Relaxed crystal structures

ScMoNi6 (Pmm2), relaxed in r2SCAN:
{"group": "Pmm2", "cell": {"a": 4.14, "b": 5.1, "c": 4.533}, "sites": [["Sc", "1a", 0, 0, 0], ["Mo", "1d", 0.5, 0.5, 0.3027], ["Ni", "1b", 0, 0.5, 0.9817], ["Ni", "1c", 0.5, 0, 0.3618], ["Ni", "2g", 0, 0.2577, 0.4922], ["Ni", "2h", 0.5, 0.2642, 0.8088]]}

Ti4Ni3Cu (Pmm2), relaxed in r2SCAN:
{"group": "Pmm2", "cell": {"a": 4.164, "b": 5.667, "c": 4.589}, "sites": [["Cu", "1a", 0, 0, 0], ["Ni", "1d", 0.5, 0.5, 0.3649], ["Ni", "1b", 0, 0.5, 0.0111], ["Ni", "1c", 0.5, 0, 0.3599], ["Ti", "2g", 0, 0.2526, 0.4631], ["Ti", "2h", 0.5, 0.2569, 0.905]]}

TiNi (Pmma), no spin, relaxed in r2SCAN:
{"group": "Pmma", "cell": {"a": 4.099, "b": 2.836, "c": 4.597}, "sites": [["Ti", "2e", 0.25, 0, 0.2245], ["Ni", "2f", 0.25, 0.5, 0.6785]]}

Ni6SnSb (Pmm2), relaxed in r2SCAN:
{"group": "Pmm2", "cell": {"a": 4.238, "b": 5.273, "c": 4.484}, "sites": [["Sn", "1a", 0, 0, 0], ["Sb", "1d", 0.5, 0.5, 0.3515], ["Ni", "1b", 0, 0.5, 0.9874], ["Ni", "1c", 0.5, 0, 0.3694], ["Ni", "2g", 0, 0.2519, 0.5038], ["Ni", "2h", 0.5, 0.2531, 0.8484]]}

Ni5Ga3 (Pmm2), relaxed in r2SCAN:
{"group": "Pmm2", "cell": {"a": 4.121, "b": 5.255, "c": 4.248}, "sites": [["Ga", "1a", 0, 0, 0], ["Ga", "1d", 0.5, 0.5, 0.3989], ["Ga", "1b", 0, 0.5, 0.981], ["Ni", "1c", 0.5, 0, 0.3847], ["Ni", "2g", 0, 0.2479, 0.4955], ["Ni", "2h", 0.5, 0.249, 0.8851]]}

NbNi6Sb (Pmm2), relaxed in r2SCAN:
{"group": "Pmm2", "cell": {"a": 4.227, "b": 5.162, "c": 4.496}, "sites": [["Nb", "1a", 0, 0, 0], ["Sb", "1d", 0.5, 0.5, 0.3243], ["Ni", "1b", 0, 0.5, 0.9846], ["Ni", "1c", 0.5, 0, 0.3486], ["Ni", "2g", 0, 0.2507, 0.5064], ["Ni", "2h", 0.5, 0.2489, 0.8293]]}

Ni4Zn3Ga (P4/mmm), relaxed in r2SCAN:
{"group": "P4/mmm", "cell": {"a": 4.133, "c": 5.458}, "sites": [["Ni", "4i", 0, 0.5, 0.2523], ["Zn", "1a", 0, 0, 0], ["Zn", "1b", 0, 0, 0.5], ["Zn", "1c", 0.5, 0.5, 0], ["Ga", "1d", 0.5, 0.5, 0.5]]}

Ni4CuZn3 (P4/mmm), relaxed in r2SCAN:
{"group": "P4/mmm", "cell": {"a": 4.024, "c": 5.619}, "sites": [["Ni", "4i", 0, 0.5, 0.2486], ["Cu", "1a", 0, 0, 0], ["Zn", "1b", 0, 0, 0.5], ["Zn", "1c", 0.5, 0.5, 0], ["Zn", "1d", 0.5, 0.5, 0.5]]}

Ni5ZnGa2 (Pmm2), relaxed in r2SCAN:
{"group": "Pmm2", "cell": {"a": 4.109, "b": 5.256, "c": 4.221}, "sites": [["Ga", "1a", 0, 0, 0], ["Ga", "1d", 0.5, 0.5, 0.4018], ["Zn", "1b", 0, 0.5, 0.9869], ["Ni", "1c", 0.5, 0, 0.3911], ["Ni", "2g", 0, 0.2456, 0.4972], ["Ni", "2h", 0.5, 0.2467, 0.8899]]}

Ni5ZnAl2 (Pmm2), relaxed in r2SCAN:
{"group": "Pmm2", "cell": {"a": 4.089, "b": 5.267, "c": 4.207}, "sites": [["Al", "1a", 0, 0, 0], ["Al", "1d", 0.5, 0.5, 0.4021], ["Zn", "1b", 0, 0.5, 0.9857], ["Ni", "1c", 0.5, 0, 0.3936], ["Ni", "2g", 0, 0.2448, 0.4972], ["Ni", "2h", 0.5, 0.2467, 0.892]]}

Ni5ZnGe2 (Pmm2), relaxed in r2SCAN:
{"group": "Pmm2", "cell": {"a": 4.111, "b": 5.211, "c": 4.269}, "sites": [["Ge", "1a", 0, 0, 0], ["Ge", "1d", 0.5, 0.5, 0.4001], ["Zn", "1b", 0, 0.5, 0.9884], ["Ni", "1c", 0.5, 0, 0.376], ["Ni", "2g", 0, 0.2485, 0.4979], ["Ni", "2h", 0.5, 0.2469, 0.8805]]}

Ni5ZnGaGe (Pmm2), relaxed in r2SCAN:
{"group": "Pmm2", "cell": {"a": 4.101, "b": 5.241, "c": 4.247}, "sites": [["Ge", "1a", 0, 0, 0], ["Ga", "1d", 0.5, 0.5, 0.3954], ["Zn", "1b", 0, 0.5, 0.9862], ["Ni", "1c", 0.5, 0, 0.3775], ["Ni", "2g", 0, 0.2443, 0.497], ["Ni", "2h", 0.5, 0.2443, 0.8796]]}

Ni5Zn2Ge (Pmm2), relaxed in r2SCAN:
{"group": "Pmm2", "cell": {"a": 4.079, "b": 5.264, "c": 4.227}, "sites": [["Ge", "1a", 0, 0, 0], ["Zn", "1d", 0.5, 0.5, 0.3846], ["Zn", "1b", 0, 0.5, 0.9857], ["Ni", "1c", 0.5, 0, 0.3733], ["Ni", "2g", 0, 0.2419, 0.4963], ["Ni", "2h", 0.5, 0.2425, 0.8722]]}

Ni4Cu2GaAl (Pmm2), relaxed in r2SCAN:
{"group": "Pmm2", "cell": {"a": 4.09, "b": 5.308, "c": 4.162}, "sites": [["Ga", "1a", 0, 0, 0], ["Al", "1d", 0.5, 0.5, 0.4195], ["Cu", "1b", 0, 0.5, 0.9993], ["Cu", "1c", 0.5, 0, 0.4186], ["Ni", "2g", 0, 0.2491, 0.5027], ["Ni", "2h", 0.5, 0.2502, 0.9161]]}

Ni5CuGaGe (Pmm2), relaxed in r2SCAN:
{"group": "Pmm2", "cell": {"a": 4.098, "b": 5.159, "c": 4.232}, "sites": [["Ga", "1a", 0, 0, 0], ["Ge", "1d", 0.5, 0.5, 0.3908], ["Cu", "1b", 0, 0.5, 0.996], ["Ni", "1c", 0.5, 0, 0.3847], ["Ni", "2g", 0, 0.2492, 0.5003], ["Ni", "2h", 0.5, 0.2508, 0.8825]]}
